Relaxed surfaces of Ca2B2S5 (C2/c)

Miller indices refer to the conventional cell with roughly a = 13.6 Å, b = 13.2 Å, c = 7.6 Å, beta = 105.8°. A slab's termination, or an adsorbate's site, needn't be the most stable one. Unless it was free, the lattice is the bulk crystal's, which may come from another functional.

A (010) slab (16 B, 16 Ca and 40 S atoms), relaxed in r2SCAN:
72
Lattice="7.628 0 0 3.3794 12.9697 0 0 0 27.403" pbc="T T F"
S 1.907 0 7.388
S 7.795 2.59 7.555
S 7.026 10.379 7.555
B 1.117 1.271 8.519
Ca 1.8 4.538 8.539
Ca 5.394 8.432 8.539
B 6.077 11.698 8.519
S 7.411 6.485 8.58
S 4.698 4.8 8.78
S 2.495 8.169 8.78
Ca 5.371 2.144 8.914
Ca 9.45 10.826 8.914
S 2.462 2.157 9.692
S 4.732 10.812 9.692
S 7.422 0.504 9.77
B 6.102 5.606 9.757
B 8.719 7.363 9.757
S 7.399 12.466 9.77
B 3.204 0.848 10.862
S 6.929 4.283 10.878
S 1.902 6.013 10.908
S 5.291 6.957 10.908
S 7.892 8.687 10.878
B 3.99 12.122 10.862
S 1.907 0 12.014
Ca 4.107 4.49 11.953
B 8.207 5.188 12.033
B 6.614 7.781 12.033
Ca 3.086 8.479 11.953
S 4.472 1.611 12.05
S 10.35 11.359 12.05
Ca 7.286 1.753 12.496
Ca 7.535 11.217 12.496
S 1.462 3.812 13.01
S 5.731 9.158 13.01
S 7.411 6.485 13.182
S 3.597 6.485 14.221
S 5.276 3.812 14.393
S 9.545 9.158 14.393
Ca 3.472 1.753 14.907
Ca 3.721 11.217 14.907
S 5.721 0 15.389
S 0.658 1.611 15.353
B 4.393 5.188 15.37
B 2.8 7.781 15.37
S 6.536 11.359 15.353
Ca 7.921 4.49 15.45
Ca 6.9 8.479 15.45
B 7.018 0.848 16.541
S 3.115 4.283 16.525
S 5.716 6.013 16.495
S 9.105 6.957 16.495
S 4.078 8.687 16.525
B 7.804 12.122 16.541
S 3.608 0.504 17.634
B 2.288 5.606 17.646
B 4.905 7.363 17.646
S 3.585 12.466 17.634
S 6.276 2.157 17.711
S 8.546 10.812 17.711
Ca 1.557 2.144 18.489
Ca 5.636 10.826 18.489
S 8.512 4.8 18.623
S 6.309 8.169 18.623
S 3.597 6.485 18.823
B 4.931 1.271 18.884
Ca 5.614 4.538 18.864
Ca 9.208 8.432 18.864
B 9.891 11.698 18.884
S 3.981 2.59 19.848
S 3.212 10.379 19.848
S 5.721 0 20.015

A (001) slab (16 B, 16 Ca and 40 S atoms), relaxed in r2SCAN with the first 32 atoms held:
72
Lattice="9.5671 0 0 0.179 9.5654 0 0 0 29.7873" pbc="T T F"
B 5.357 0.262 12.25
Ca 9.038 7.961 12.209
B 2.199 0.312 12.286
Ca 8.861 2.459 12.25
S 3.505 5.063 12.619
S 0.433 5.121 12.684
S 6.833 5.045 12.836
S 6.955 0.402 13.256
S 3.787 0.326 13.408
S 0.716 0.384 13.474
Ca 4.926 2.989 13.842
B 2.021 5.135 13.806
B 8.431 5.185 13.843
Ca 4.928 7.052 13.883
S 2.092 3.53 14.896
S 8.447 3.574 14.892
S 2.082 6.717 14.892
S 8.463 6.787 14.887
Ca 7.795 0.065 15.941
B 0.49 3.528 15.94
Ca 2.47 9.557 15.9
B 0.5 6.686 15.977
S 5.292 5.469 16.309
S 5.291 8.542 16.375
S 5.248 2.142 16.527
S 0.32 1.933 16.947
S 0.455 5.098 17.099
S 0.455 8.171 17.164
B 5.078 0.546 17.533
Ca 7.34 4.01 17.533
B 5.247 6.954 17.497
Ca 3.277 4.084 17.574
S 9.545 8.419 7.125
S 6.948 4.58 7.662
Ca 6.476 1.958 8.647
B 8.326 4.754 8.737
B 8.812 8.126 8.668
S 3.883 0.369 8.937
Ca 1.096 0.618 8.866
S 3.709 6.855 8.917
S 3.954 3.435 9.042
S 9.248 3.34 9.436
S 8.731 6.416 9.574
S 8.353 9.445 9.876
B 3.86 8.329 10.043
B 3.779 1.907 10.117
Ca 5.744 5.565 10.077
Ca 1.972 5.092 10.19
S 2.229 8.396 11.098
S 2.174 1.929 11.209
S 5.359 1.889 11.235
S 5.415 8.199 11.23
S 6.875 6.851 18.514
S 3.616 7.009 18.507
S 6.715 0.467 18.589
S 3.576 0.615 18.683
Ca 0.365 0.903 19.606
Ca 0.902 6.715 19.662
B 6.874 8.423 19.655
B 3.723 8.508 19.722
S 4.759 4.084 20.015
S 1.709 3.582 20.149
S 8.186 3.16 20.266
S 5.329 8.383 20.832
S 8.39 8.418 20.752
S 2.248 8.675 20.851
Ca 5.55 1.602 20.96
B 9.63 4.049 20.974
B 3.387 3.516 21.111
Ca 6.855 5.858 21.132
S 9.488 5.4 22.078
S 3.618 2.692 22.619

A (021) slab (24 B, 24 Ca and 60 S atoms), relaxed in r2SCAN with the first 38 atoms held:
108
Lattice="11.1327 0 0 5.3804 12.1056 0 0 0 29.3487" pbc="T T F"
Ca 4.274 4.831 11.814
Ca 8.17 3.212 12.522
S 10.207 7.494 12.768
B 11.179 9.177 12.845
B 10.026 0.145 12.964
S 8.152 0.462 13.031
S 10.895 1.88 13.013
S 13.071 8.873 12.954
S 7.095 9.862 13.019
B 1.638 1.531 13.144
Ca 4.641 0.47 13.239
S 6.603 6.084 13.187
S 2.627 3.13 13.37
Ca 4.749 8.266 13.932
Ca 11.85 5.285 14.047
S 10.542 10.081 14.392
B 6.623 10.879 14.569
S 15.837 11.234 14.566
S 2.126 0.478 14.677
S 6.25 3.502 14.672
S 9.052 4.851 14.782
B 7.132 5.207 14.78
S 3.214 6.004 14.956
Ca 13.039 10.801 15.301
Ca 9.006 7.82 15.416
S 5.749 0.85 15.979
Ca 3.735 3.51 16.109
B 6.738 2.449 16.204
S 7.153 10.002 16.161
S 8.614 2.1 16.335
S 11.356 3.518 16.318
S 6.661 6.223 16.33
B 9.482 3.835 16.384
S 11.817 7.212 16.395
B 13.709 6.909 16.503
S 14.682 8.591 16.58
Ca 11.338 0.768 16.826
Ca 9.482 11.255 17.535
S 3.836 5.982 7.588
S 12.095 4.846 7.742
Ca 12.282 7.597 7.739
S 14.562 11.405 7.716
S 0.794 0.992 7.927
S 10.866 10.125 8.098
B 10.157 0.74 8.177
S 5.37 1.566 8.188
S 6.708 7.22 8.158
B 2.673 4.723 8.292
B 5.532 5.899 8.337
Ca 8.994 4.828 8.557
Ca 8.649 11.998 8.693
S 9.172 2.119 9.031
Ca 4.758 9.474 9.176
S 6.172 4.509 9.312
B 5.13 2.845 9.485
S 3.17 3.472 9.523
Ca 7.232 0.076 9.684
S 10.269 7.528 9.667
B 11.16 9.31 9.748
S 13.118 8.994 9.846
S 7.26 10.023 9.977
Ca 11.647 2.46 10.255
S 9.931 4.843 11.084
B 10.828 6.513 11.211
Ca 7.792 7.647 11.175
S 5.682 2.334 11.261
S 12.7 6.199 11.294
S 4.303 7.576 11.276
S 10.668 10.275 11.305
B 13.556 7.92 11.382
S 15.934 11.357 11.352
B 6.668 10.997 11.501
S 2.305 0.549 11.561
S 6.071 3.431 17.787
B 7.088 5.088 17.847
S 8.955 4.728 17.997
S 3.088 5.81 18.044
B 11.333 8.165 17.967
S 2.694 1.645 18.088
S 9.453 8.509 18.073
B 14.06 9.573 18.138
S 12.189 9.886 18.055
Ca 5.964 8.439 18.173
S 14.957 11.242 18.265
Ca 7.861 1.52 19.094
S 6.496 6.062 19.371
S 11.771 7.092 19.503
B 13.728 6.775 19.601
Ca 12.277 3.903 19.664
S 14.619 8.557 19.682
S 5.206 0.508 19.825
B 3.245 1.135 19.863
S 7.583 11.576 20.036
Ca 8.998 6.612 20.172
S 10.336 1.861 20.318
Ca 5.107 4.087 20.656
Ca 15.894 11.257 20.792
B 8.224 10.186 21.011
B 11.083 11.362 21.057
S 3.005 2.414 21.161
B 9.351 3.239 21.172
S 7.048 8.865 21.19
S 2.89 5.96 21.251
S 7.581 2.988 21.422
S 10.326 4.681 21.632
Ca 12.607 8.488 21.61
S 12.794 11.239 21.607
S 9.92 10.104 21.761
